Relaxed structures from a DFT study of As on Ga's site at the As core of the 90° Shockley partial in GaAs (F-43m)

They can include metastable forms and reference structures, such as a clean host or a free molecule. Learned potentials proposed many of the starting structures, and made any amorphous part.

The defect in the dipole's cell (As289Ga287, charge -1, net moment 1 μB), relaxed in r2SCAN:
576
Lattice="19.6274 -19.6999 0.0151 21.968 19.6999 -0.0305 0 0 16.0337" pbc="T T T"
Ga 22.721 -15.992 0.009
As 22.624 -13.533 0.011
Ga 18 -12.709 0.01
Ga 24.905 -12.669 0.006
As 10.97 -10.272 0.015
As 17.97 -10.249 0.011
As 24.88 -10.225 0.01
Ga 20.291 -9.43 0.013
As 20.326 -6.972 0.02
As 27.207 -6.972 0.014
Ga 29.509 -6.179 0.019
Ga 8.594 -6.12 0.015
Ga 15.699 -6.145 0.008
Ga 22.644 -6.146 0.019
As 8.502 -3.662 0.017
As 15.826 -3.688 0.007
As 22.762 -3.686 0.03
As 29.56 -3.725 -0.001
Ga 3.814 -2.866 0.008
Ga 18.187 -2.872 0.019
Ga 25.088 -2.868 0.03
As 18.52 -0.427 0.022
Ga 1.114 0.417 0.011
Ga 20.839 0.422 0.02
As 21.126 2.87 0.022
As 14.35 3.001 0.002
Ga 30.592 3.552 0.047
Ga 16.633 3.749 0.015
Ga 23.455 3.708 0.029
As 30.576 6.059 0.009
As 16.705 6.182 0.013
As 23.574 6.162 0.016
Ga 32.924 6.93 -0.015
Ga 18.998 6.991 0.009
Ga 25.906 6.968 0.016
As 12.129 9.419 -0.008
As 19.021 9.437 0
As 25.945 9.43 0.001
Ga 14.434 10.193 0.013
Ga 21.317 10.265 -0.005
Ga 28.271 10.252 0.005
As 14.416 12.623 0.032
As 21.282 12.719 -0.02
As 28.247 12.718 -0.011
Ga 23.584 13.543 -0.018
Ga 31.874 -3.028 0.144
As 3.454 -0.414 0.073
As 25.28 -0.383 0.123
Ga 7.906 0.4 0.06
As 28.103 2.816 0.053
Ga 13.874 0.619 0.284
As 32.416 -0.632 0.534
Ga 11.633 0.612 1.315
As 34.686 -0.619 1.692
Ga 12.175 -6.055 1.945
As 12.236 -3.571 1.857
As 10.961 2.934 1.904
As 16.983 -16.817 1.996
Ga 19.285 -15.983 2.009
As 19.17 -13.53 2.011
As 26.044 -13.498 1.994
Ga 14.469 -12.745 2.009
Ga 21.476 -12.71 2.013
As 14.464 -10.264 2.008
As 21.441 -10.255 2.015
As 28.303 -10.246 1.997
Ga 30.611 -9.489 2.006
Ga 9.812 -9.4 2.024
Ga 16.8 -9.434 2.018
Ga 23.743 -9.423 2.018
As 30.602 -7.061 2.012
As 16.837 -6.966 2.027
As 23.772 -6.971 2.022
As 9.826 -6.905 2.014
Ga 19.175 -6.154 2.026
Ga 26.079 -6.161 2.019
As 5.028 -3.671 2.02
As 19.297 -3.695 2.039
As 26.168 -3.704 2.034
Ga 35.118 -3.028 1.959
Ga 21.634 -2.862 2.039
Ga 28.474 -2.91 2.003
Ga 14.678 -2.812 1.99
As 28.733 -0.415 2.019
Ga 39.298 0.431 1.956
As 4.236 2.875 1.998
As 17.706 2.864 2.02
As 24.585 2.89 2.05
Ga 34.163 3.575 1.98
Ga 20.007 3.697 2.03
Ga 6.489 3.76 1.964
Ga 13.204 3.821 1.98
As 27.074 6.134 2.019
As 34.099 6.073 1.983
As 13.265 6.24 2.009
As 20.121 6.152 2.015
Ga 29.43 6.922 2.031
Ga 8.7 7.023 1.953
Ga 15.571 6.981 2.017
Ga 22.428 6.988 2.019
As 15.581 9.414 2.019
As 22.469 9.445 2.003
As 29.459 9.415 2.006
Ga 17.87 10.238 2.005
Ga 24.785 10.269 2.003
As 17.837 12.683 1.99
As 24.762 12.73 1.99
Ga 20.119 13.522 1.985
Ga 27.08 13.567 1.995
As 20.016 15.974 1.964
Ga 22.293 16.815 1.969
As 21.978 19.273 1.977
Ga 32.903 -6.326 2.07
As 32.888 -3.911 2.14
Ga 7.347 -2.791 2.063
As 15.197 -0.402 2.072
As 21.881 -0.407 2.063
Ga 4.651 0.426 2.063
Ga 17.485 0.407 2.052
Ga 24.193 0.461 2.127
As 31.716 2.784 2.098
Ga 26.958 3.666 2.088
As 7.033 -0.337 2.206
Ga 31.101 0.402 2.289
As 11.748 -0.363 3.642
Ga 35.709 0.402 3.82
Ga 11.189 -2.752 3.919
As 38.097 -0.43 3.886
Ga 9.851 3.809 3.932
As 9.842 6.241 3.949
As 20.44 -16.822 4.012
Ga 22.731 -15.99 4.02
As 15.673 -13.546 4.008
As 22.62 -13.539 4.018
Ga 17.996 -12.719 4.013
Ga 24.91 -12.711 4.014
As 10.978 -10.267 4.022
As 17.97 -10.26 4.017
As 24.869 -10.264 4.019
Ga 27.164 -9.457 4.009
Ga 13.301 -9.392 4.004
Ga 20.29 -9.439 4.02
As 20.328 -6.982 4.024
As 27.164 -7.022 4.023
As 13.32 -6.902 3.986
Ga 29.464 -6.267 4.008
Ga 15.676 -6.113 4.03
Ga 22.642 -6.15 4.027
Ga 8.673 -6.006 4.025
As 29.479 -3.846 4.01
As 36.243 -3.767 3.99
As 22.76 -3.695 4.034
As 15.768 -3.647 4.044
As 8.699 -3.497 4.03
Ga 3.79 -2.878 4.013
Ga 18.149 -2.855 4.042
Ga 25.075 -2.867 4.045
As 3.451 -0.422 4.016
Ga 1.136 0.423 3.99
As 35.414 2.847 3.969
As 14.276 2.868 3.969
As 21.129 2.873 4.039
As 7.569 3.002 3.994
Ga 16.573 3.676 4.018
Ga 37.748 3.694 3.963
As 16.679 6.13 4.017
As 23.582 6.178 4.027
Ga 32.934 6.938 3.999
Ga 12.133 7.024 4.009
Ga 18.976 6.958 4.018
Ga 25.917 6.991 4.022
As 19.011 9.409 4.005
As 12.127 9.451 4.01
As 25.966 9.459 4.005
Ga 14.44 10.193 4.029
Ga 21.307 10.249 4.007
Ga 28.3 10.294 4.003
As 14.426 12.618 4.049
As 21.275 12.704 3.991
As 28.307 12.78 3.993
Ga 16.689 13.484 3.995
Ga 23.575 13.53 3.991
As 23.464 15.985 3.976
Ga 18.857 16.817 3.955
Ga 31.742 -3.035 4.116
As 18.472 -0.409 4.114
As 25.346 -0.415 4.068
Ga 14.045 0.394 4.062
Ga 20.801 0.424 4.092
Ga 27.67 0.394 4.09
As 28.138 2.831 4.075
Ga 30.565 3.595 4.112
Ga 23.456 3.722 4.056
As 30.592 6.086 4.06
Ga 8.071 0.613 4.292
As 31.306 -0.664 4.481
Ga 10.306 0.603 5.335
As 34.847 -0.478 5.882
Ga 39.254 0.416 5.912
As 10.933 2.928 5.913
As 16.958 -16.827 6.002
Ga 19.27 -15.997 6.013
As 19.16 -13.54 6.021
As 26.042 -13.497 6.032
Ga 14.502 -12.709 6.012
Ga 21.468 -12.719 6.024
As 21.433 -10.263 6.026
As 14.481 -10.239 6.005
As 28.308 -10.249 6.011
Ga 30.608 -9.464 6.026
Ga 9.815 -9.397 6.026
Ga 16.813 -9.426 6.019
Ga 23.735 -9.432 6.021
As 16.851 -6.967 6.019
As 23.761 -6.982 6.032
As 30.6 -7.034 6.026
As 9.826 -6.905 6.027
Ga 19.185 -6.154 6.028
Ga 26.066 -6.173 6.03
Ga 12.172 -6.055 6.011
As 5.004 -3.702 6.009
As 19.31 -3.699 6.031
As 26.153 -3.73 6.045
As 12.224 -3.568 6.012
Ga 21.646 -2.864 6.041
Ga 28.44 -2.904 6
Ga 35.088 -2.943 5.977
Ga 7.308 -2.812 6.013
As 28.914 -0.524 5.953
As 4.232 2.88 6.013
As 17.681 2.861 6.034
As 24.608 2.883 6.048
Ga 13.224 3.716 5.981
Ga 19.997 3.688 6.039
Ga 34.216 3.672 6.011
Ga 6.495 3.762 6.023
As 20.116 6.147 6.027
As 34.149 6.14 5.999
As 13.251 6.165 5.997
As 27.069 6.164 6.031
Ga 8.706 7.013 5.971
Ga 15.553 6.951 6.02
Ga 22.426 6.982 6.03
Ga 29.417 6.967 6.039
As 15.578 9.389 6.025
As 22.466 9.438 6.014
As 29.455 9.446 6.016
Ga 17.868 10.22 6.006
Ga 24.782 10.257 6.011
As 17.843 12.665 5.989
As 24.753 12.715 5.996
Ga 20.119 13.528 5.99
Ga 27.069 13.543 5.992
As 20.016 15.986 5.965
Ga 22.296 16.825 5.976
As 21.983 19.286 5.957
Ga 32.902 -6.283 6.058
As 32.874 -3.856 6.092
Ga 14.634 -2.784 6.073
As 6.753 -0.402 6.096
As 21.956 -0.416 6.059
Ga 4.476 0.416 6.053
Ga 17.298 0.417 6.112
Ga 24.273 0.435 6.077
As 31.894 2.791 6.107
Ga 26.97 3.704 6.054
As 14.909 -0.333 6.22
Ga 32.579 0.395 6.253
As 10.198 -0.386 7.644
Ga 10.813 -2.774 7.918
Ga 27.763 0.393 7.94
Ga 35.946 0.385 7.862
Ga 9.866 3.777 7.934
As 20.43 -16.824 8.021
Ga 22.721 -15.993 8.026
As 15.678 -13.533 8.02
As 22.622 -13.535 8.028
Ga 17.999 -12.71 8.027
Ga 24.904 -12.671 8.024
As 10.978 -10.259 8.032
As 17.968 -10.25 8.029
As 24.878 -10.229 8.027
Ga 13.311 -9.42 8.014
Ga 20.288 -9.433 8.031
Ga 27.181 -9.424 8.016
As 20.322 -6.976 8.038
As 27.203 -6.979 8.031
As 13.353 -6.946 7.994
Ga 29.508 -6.189 8.032
Ga 8.595 -6.117 8.033
Ga 15.702 -6.141 8.027
Ga 22.639 -6.149 8.039
As 36.247 -3.799 7.959
As 8.503 -3.66 8.034
As 15.829 -3.685 8.027
As 22.758 -3.693 8.048
As 29.554 -3.741 8.015
Ga 3.815 -2.866 8.025
Ga 18.191 -2.87 8.042
Ga 25.076 -2.859 8.046
As 18.528 -0.426 8.049
As 38.243 -0.438 7.954
Ga 1.115 0.417 8.028
As 28.15 2.84 8.028
As 35.442 2.82 7.993
As 7.625 2.882 8.004
As 21.134 2.868 8.043
As 14.348 3.002 8.021
Ga 37.75 3.708 7.988
Ga 16.631 3.75 8.035
As 30.594 6.089 8.028
As 9.835 6.212 7.971
As 16.705 6.184 8.031
As 23.578 6.16 8.036
Ga 32.93 6.948 8.004
Ga 12.132 6.989 7.997
Ga 18.997 6.992 8.028
Ga 25.909 6.976 8.039
As 12.128 9.419 8.002
As 19.022 9.437 8.018
As 25.945 9.437 8.021
Ga 14.433 10.191 8.024
Ga 21.318 10.267 8.015
Ga 28.272 10.257 8.023
As 14.415 12.621 8.038
As 21.283 12.72 7.999
As 28.247 12.722 8.007
Ga 16.692 13.461 7.985
Ga 23.586 13.542 8
As 23.48 15.998 7.985
Ga 18.863 16.797 7.971
Ga 31.867 -3.032 8.148
As 3.455 -0.415 8.091
As 25.4 -0.415 8.053
Ga 7.908 0.4 8.078
Ga 20.854 0.418 8.057
Ga 30.562 3.594 8.067
Ga 23.467 3.702 8.051
Ga 13.874 0.62 8.306
As 32.423 -0.639 8.549
Ga 11.633 0.613 9.335
As 34.691 -0.622 9.697
As 12.238 -3.569 9.875
As 10.96 2.935 9.922
As 16.981 -16.817 10.012
Ga 19.284 -15.983 10.026
As 19.17 -13.53 10.028
As 26.043 -13.499 10.013
Ga 14.467 -12.747 10.026
Ga 21.476 -12.709 10.03
As 14.465 -10.264 10.025
As 21.442 -10.254 10.032
As 28.302 -10.246 10.017
Ga 30.612 -9.497 10.021
Ga 9.815 -9.394 10.041
Ga 16.8 -9.433 10.036
Ga 23.744 -9.421 10.035
As 30.605 -7.074 10.023
As 16.841 -6.965 10.046
As 23.777 -6.97 10.039
As 9.828 -6.901 10.032
Ga 19.18 -6.151 10.045
Ga 12.177 -6.052 9.963
Ga 26.083 -6.15 10.035
As 5.028 -3.671 10.039
As 26.185 -3.697 10.043
Ga 35.123 -3.032 9.968
Ga 28.502 -2.905 10.03
Ga 14.68 -2.81 10.009
As 28.765 -0.448 9.983
Ga 39.296 0.432 9.968
As 4.236 2.874 10.016
As 17.707 2.865 10.038
Ga 34.143 3.567 9.994
Ga 20.01 3.697 10.045
Ga 6.489 3.76 9.982
Ga 13.202 3.824 9.997
As 27.083 6.138 10.038
As 34.099 6.07 9.998
As 13.263 6.243 10.025
As 20.123 6.152 10.033
Ga 29.435 6.932 10.045
Ga 8.699 7.023 9.972
Ga 15.569 6.983 10.033
Ga 22.431 6.987 10.035
As 15.579 9.416 10.034
As 22.47 9.445 10.022
As 29.462 9.423 10.024
Ga 17.868 10.239 10.02
Ga 24.786 10.267 10.025
As 17.835 12.685 10.005
As 24.763 12.729 10.01
Ga 20.118 13.523 10.002
Ga 27.08 13.567 10.014
As 20.014 15.975 9.98
Ga 22.291 16.815 9.986
As 21.976 19.273 9.992
Ga 32.906 -6.339 10.079
As 32.899 -3.927 10.133
As 19.308 -3.692 10.059
Ga 21.649 -2.856 10.057
Ga 7.346 -2.791 10.081
As 15.2 -0.4 10.093
As 21.958 -0.408 10.075
Ga 4.651 0.425 10.081
Ga 17.49 0.408 10.074
Ga 24.315 0.426 10.076
As 31.702 2.769 10.101
As 24.628 2.875 10.05
Ga 27.005 3.667 10.054
As 7.034 -0.337 10.223
Ga 31.064 0.376 10.272
As 11.746 -0.362 11.66
Ga 35.711 0.401 11.835
Ga 11.188 -2.752 11.936
As 38.099 -0.43 11.899
As 20.44 -16.821 12.028
Ga 22.731 -15.989 12.038
As 15.673 -13.547 12.025
As 22.62 -13.537 12.035
Ga 17.997 -12.718 12.031
Ga 24.91 -12.709 12.032
As 10.979 -10.268 12.038
As 17.973 -10.258 12.034
As 24.869 -10.261 12.036
Ga 27.162 -9.452 12.029
Ga 13.301 -9.391 12.021
Ga 20.294 -9.435 12.037
As 20.337 -6.978 12.042
As 27.165 -7.016 12.042
As 13.321 -6.902 12.003
Ga 29.474 -6.296 12.028
Ga 15.678 -6.111 12.046
Ga 22.653 -6.141 12.044
Ga 8.672 -6.006 12.042
As 29.499 -3.885 12.014
As 36.241 -3.768 12.005
As 8.698 -3.497 12.048
Ga 3.788 -2.878 12.03
As 3.449 -0.422 12.033
Ga 1.133 0.423 12.006
As 35.41 2.845 11.98
As 14.275 2.87 11.985
As 21.14 2.871 12.048
As 7.569 3.002 12.011
Ga 16.572 3.679 12.033
Ga 23.471 3.708 12.041
Ga 37.746 3.693 11.978
Ga 9.851 3.809 11.95
As 16.677 6.133 12.034
As 9.841 6.24 11.967
As 23.588 6.167 12.038
Ga 32.936 6.936 12.013
Ga 12.132 7.024 12.027
Ga 18.975 6.96 12.032
Ga 25.925 6.976 12.039
As 12.126 9.45 12.029
As 19.009 9.412 12.021
As 25.969 9.449 12.027
Ga 14.439 10.193 12.046
Ga 21.306 10.25 12.023
Ga 28.3 10.292 12.022
As 21.273 12.705 12.008
As 28.306 12.778 12.012
Ga 16.688 13.483 12.011
Ga 23.574 13.531 12.008
As 23.462 15.985 11.994
Ga 18.855 16.816 11.971
As 22.785 -3.687 12.052
As 15.773 -3.645 12.061
Ga 31.761 -3.099 12.118
Ga 18.155 -2.852 12.056
Ga 25.107 -2.854 12.058
As 18.499 -0.408 12.126
As 25.443 -0.411 12.087
Ga 27.812 0.346 12.075
Ga 14.043 0.396 12.077
Ga 20.842 0.419 12.088
As 28.153 2.812 12.07
Ga 30.563 3.59 12.115
As 30.597 6.082 12.071
As 14.425 12.617 12.066
Ga 8.07 0.613 12.31
As 31.39 -0.71 12.453
Ga 10.305 0.603 13.353
As 29.316 -0.488 13.845
As 34.873 -0.481 13.909
Ga 39.251 0.418 13.93
As 10.934 2.928 13.931
As 16.959 -16.825 14.017
Ga 19.271 -15.994 14.03
As 19.164 -13.536 14.037
As 26.043 -13.496 14.049
Ga 14.501 -12.712 14.03
Ga 21.473 -12.711 14.04
As 21.443 -10.252 14.043
As 14.48 -10.242 14.021
As 28.309 -10.248 14.028
Ga 30.611 -9.467 14.05
Ga 9.813 -9.403 14.041
Ga 16.813 -9.427 14.036
Ga 23.747 -9.413 14.038
As 16.853 -6.967 14.035
As 23.787 -6.956 14.049
As 9.825 -6.91 14.044
Ga 19.189 -6.153 14.043
Ga 12.171 -6.058 14.027
As 5.003 -3.703 14.026
As 19.317 -3.698 14.045
As 12.224 -3.57 14.028
Ga 21.655 -2.865 14.05
Ga 35.096 -2.946 13.998
Ga 7.307 -2.813 14.03
Ga 28.548 -2.84 13.982
As 4.232 2.88 14.03
As 17.683 2.861 14.046
Ga 13.224 3.717 13.998
Ga 20 3.688 14.044
Ga 26.962 3.66 14.038
Ga 34.215 3.663 14.027
Ga 6.495 3.763 14.04
As 20.115 6.146 14.039
As 34.147 6.132 14.014
As 13.251 6.166 14.016
Ga 8.707 7.014 13.988
Ga 15.552 6.953 14.037
Ga 22.426 6.977 14.038
Ga 29.418 6.954 14.049
As 15.576 9.391 14.045
As 22.466 9.435 14.027
As 29.453 9.435 14.033
Ga 17.867 10.221 14.023
Ga 24.782 10.254 14.025
As 17.841 12.666 14.007
As 24.752 12.713 14.012
Ga 20.117 13.529 14.007
Ga 27.068 13.542 14.009
As 20.013 15.987 13.983
Ga 22.293 16.826 13.993
As 21.98 19.286 13.973
As 30.606 -7.039 14.053
Ga 32.909 -6.289 14.082
Ga 26.096 -6.125 14.051
As 32.882 -3.863 14.12
As 26.226 -3.662 14.061
Ga 14.633 -2.784 14.086
As 6.752 -0.402 14.113
As 21.98 -0.417 14.074
Ga 4.474 0.417 14.069
Ga 17.302 0.417 14.115
Ga 24.302 0.441 14.059
As 31.895 2.764 14.107
As 24.599 2.884 14.059
As 27.076 6.132 14.055
As 14.912 -0.333 14.231
Ga 32.599 0.369 14.265
As 10.196 -0.387 15.661
Ga 10.812 -2.776 15.934
As 27.7 0.32 15.95
Ga 35.95 0.384 15.896
As 20.431 -16.823 16.037
As 15.679 -13.533 16.037
Ga 13.306 -9.427 16.029
Ga 27.183 -9.42 16.031
As 13.349 -6.951 16.01
As 36.246 -3.799 15.985
As 38.247 -0.438 15.976
As 35.445 2.82 16.01
As 7.625 2.882 16.02
Ga 37.753 3.708 16.005
Ga 9.867 3.777 15.951
As 9.836 6.211 15.987
Ga 12.133 6.988 16.017
Ga 16.693 13.461 16.006
As 23.478 15.998 16
Ga 18.862 16.797 15.992
